Relaxed structures from a DFT study of gaseous THF; name: tetrahydrofuran

They can include metastable forms and fragments. An ion may have rearranged or come apart. Learned potentials proposed many of the starting structures.

The neutral form of the molecule with SMILES C1CCOC1 (4 C, 8 H and 1 O atoms, singlet), relaxed in ωB97X-D3(BJ):
13
pbc="F F F"
C 0.495 -0.744 -0.595
C -0.836 -0.657 0.155
C -0.99 0.854 0.325
O 0.335 1.376 0.441
C 1.291 0.382 0.064
H 0.989 -1.724 -0.508
H 0.344 -0.532 -1.666
H -1.679 -1.114 -0.385
H -0.754 -1.147 1.139
H -1.486 1.305 -0.555
H -1.562 1.137 1.223
H 1.818 0.021 0.968
H 2.036 0.841 -0.606

The cation of the molecule with SMILES C1CCOC1 (4 C, 8 H and 1 O atoms, charge +1, doublet), relaxed in ωB97X-D3(BJ):
13
pbc="F F F"
C 0.494 -0.777 -0.599
C -0.851 -0.682 0.136
C -0.992 0.815 0.36
O 0.329 1.343 0.429
C 1.282 0.368 0.016
H 0.998 -1.742 -0.456
H 0.378 -0.61 -1.682
H -1.691 -1.088 -0.443
H -0.822 -1.202 1.107
H -1.428 1.368 -0.509
H -1.527 1.195 1.25
H 1.792 0.107 0.976
H 2.04 0.905 -0.584

The neutral form of the molecule with SMILES [CH]1CCCO1 (4 C, 7 H and 1 O atoms, doublet), relaxed in ωB97X-D3(BJ):
12
pbc="F F F"
C -0.026 1.358 -0.45
C -1.054 0.37 0.001
C -0.258 -0.939 -0.091
C 1.159 -0.472 0.237
O 1.24 0.887 -0.221
H -0.115 2.437 -0.434
H -1.375 0.554 1.038
H -1.95 0.373 -0.623
H -0.299 -1.331 -1.11
H -0.608 -1.712 0.595
H 1.344 -0.478 1.317
H 1.942 -1.046 -0.26

The cation of the molecule with SMILES [CH]1CCCO1 (4 C, 7 H and 1 O atoms, charge +1, singlet), relaxed in ωB97X-D3(BJ):
12
pbc="F F F"
C -0.7 1.193 -0.053
C -1.089 -0.22 0.067
C 0.264 -0.928 0.27
C 1.284 0.097 -0.219
O 0.524 1.4 -0.19
H -1.349 2.069 -0.055
H -1.825 -0.365 0.861
H -1.597 -0.487 -0.872
H 0.333 -1.855 -0.296
H 0.418 -1.154 1.325
H 1.59 -0.009 -1.259
H 2.148 0.259 0.421

The anion of the molecule with SMILES [CH]1CCCO1 (4 C, 7 H and 1 O atoms, charge -1, singlet), relaxed in ωB97X-D3(BJ):
12
pbc="F F F"
C -0.201 1.382 -0.746
C -1.104 0.196 -0.398
C -0.213 -0.796 0.405
C 1.205 -0.244 0.139
O 1.095 0.68 -0.918
H -0.08 1.956 0.207
H -1.987 0.515 0.172
H -1.466 -0.309 -1.305
H -0.312 -1.833 0.057
H -0.446 -0.781 1.476
H 1.585 0.263 1.047
H 1.925 -1.03 -0.136
